Relaxed surfaces of AsBrZn2 (I-42d)

Miller indices refer to the conventional cell with roughly a = 5.8 Å, c = 11.5 Å. A slab's termination, or an adsorbate's site, needn't be the most stable one. Unless it was free, the lattice is the bulk crystal's, which may come from another functional.

A (101) slab (6 As, 6 Br and 12 Zn atoms), relaxed in r2SCAN+rVV10 with the first 10 atoms held:
24
Lattice="5.7564 0 0 -2.8782 6.5665 0 0 0 28.5424" pbc="T T F"
Zn -1.439 4.872 11.224
Br 0 2.782 12.144
Zn 4.014 0.825 12.791
Br 2.878 5.434 13.437
Zn 1.439 3.344 14.357
As 2.878 1.52 14.731
Zn -1.136 6.13 15.378
As 0 4.173 16.024
Zn 4.317 2.349 16.398
Br 0 0.259 17.318
Br 0.19 5.213 6.961
Br 0.034 1.43 8.219
Zn -1.1 3.638 8.195
Zn 1.456 5.948 9.061
As 2.829 4.062 9.564
Zn 1.782 2.023 10.154
As 2.927 0.092 10.835
Zn 1.232 4.879 17.892
Br 2.893 2.891 18.626
Zn 1.457 0.999 19.763
As 0.036 5.655 19.807
Zn -0.275 3.587 20.811
Zn 4.489 0.335 20.961
As 0.414 1.639 21.827

A (110) slab (6 As, 6 Br and 12 Zn atoms), relaxed in r2SCAN+rVV10 with the first 8 atoms held:
24
Lattice="7.1696 0 0 -2.5478 6.7016 0 0 0 24.5451" pbc="T T F"
Zn 3.404 2.336 11.04
As 3.585 0 11.255
Br -1.274 3.351 11.255
Zn -1.211 6.041 11.469
Zn 2.373 6.041 13.076
As 0 0 13.29
Br 2.311 3.351 13.29
Zn -0.181 2.336 13.505
As -1.114 3.149 6.548
Br 3.584 0.023 7.261
Zn -0.918 5.264 7.525
Zn 4.089 2.856 7.738
Zn 0.286 2.579 8.36
Br -2.455 6.621 9.055
As 2.347 3.361 9.189
Zn 2.076 5.693 9.401
Zn -1.509 5.693 15.144
As -1.238 3.361 15.356
Br 1.13 6.621 15.49
Zn 3.871 2.579 16.185
Zn 0.505 2.856 16.807
Zn 2.667 5.264 17.021
Br 0 0.023 17.284
As 2.471 3.149 17.997

A (211) slab (10 As, 10 Br and 20 Zn atoms), relaxed in r2SCAN+rVV10 with the first 14 atoms held:
40
Lattice="7.1696 0 0 0.237 10.8452 0 0 0 26.3343" pbc="T T F"
As 4.859 1.578 11.372
Zn 2.61 2.11 11.819
Br 3.822 8.554 12
Br 2.548 4.684 12.629
Zn 1.33 9.413 12.58
Zn 7.225 5.705 12.811
As 1.274 0.814 13.258
Zn 6.195 1.508 13.307
As 0.237 7.79 13.887
Zn 5.158 8.322 14.334
Br 6.133 3.92 14.516
Br 4.859 0.05 15.144
Zn 3.641 4.78 15.095
Zn 2.367 1.071 15.326
Br 6.192 7.059 6.995
Br 4.995 3.052 7.657
As 4.043 10.256 7.657
Zn 4.024 7.905 7.882
Zn 3.041 4.082 8.468
As 2.53 6.313 8.83
Zn 2.103 10.502 8.874
Zn 0.181 6.576 9.072
Br 1.359 2.354 9.424
Zn 4.925 10.694 9.794
Zn 5.841 3.276 10.065
Br 0.308 9.421 10.076
As 6.116 5.501 10.758
Zn 3.866 6.262 10.815
Zn 1.564 7.533 15.807
As 3.874 7.032 15.861
As 2.565 3.137 16.445
Br 1.442 10.163 17.032
Zn 0.457 3.494 17.463
Zn 5.343 7.599 17.649
Br 0.324 6.262 17.673
Zn 4.369 2.933 17.879
Zn 3.419 9.69 18.186
Zn 5.881 0.384 18.677
As 6.243 2.659 19.173
As 5.244 9.17 19.443

A (102) slab (10 As, 10 Br and 20 Zn atoms), relaxed in r2SCAN+rVV10 with the first 8 atoms held:
40
Lattice="5.7564 0 0 0 16.4889 0 0 0 22.6163" pbc="T T F"
Zn 1.439 0.263 11.091
As 2.878 2.113 11.308
Zn 1.743 4.174 11.308
As 2.878 6.235 11.308
Br 2.878 10.357 11.308
Zn 1.136 12.418 11.308
Br 2.878 14.479 11.308
Zn 1.439 8.084 11.525
As 3.162 10.378 6.625
As 3.407 6.032 6.878
Zn 2.518 8.2 7.09
Br 2.992 14.599 7.114
Br 2.905 2.15 7.238
Zn 1.523 11.537 7.74
Zn 1.772 0.042 7.804
Zn 1.827 4.639 7.786
Zn 4.252 10.473 8.744
Zn 4.668 14.366 9.018
Zn 3.893 6.465 9.173
As 5.721 16.467 9.241
Br 0.029 4.099 9.31
Br 0.05 8.266 9.295
As 5.708 12.276 9.268
Zn 4.311 1.837 9.463
Zn 4.311 6.511 13.154
Br 0.05 0.081 13.321
Br 0.029 4.249 13.307
As 5.708 12.56 13.348
Zn 3.893 1.883 13.443
As 5.721 8.369 13.375
Zn 4.668 10.47 13.598
Zn 4.252 14.363 13.873
Zn 1.827 3.708 14.83
Zn 1.772 8.305 14.813
Zn 1.523 13.299 14.877
Br 2.905 6.197 15.378
Zn 2.518 0.147 15.526
Br 2.992 10.237 15.502
As 3.407 2.315 15.738
As 3.162 14.458 15.991
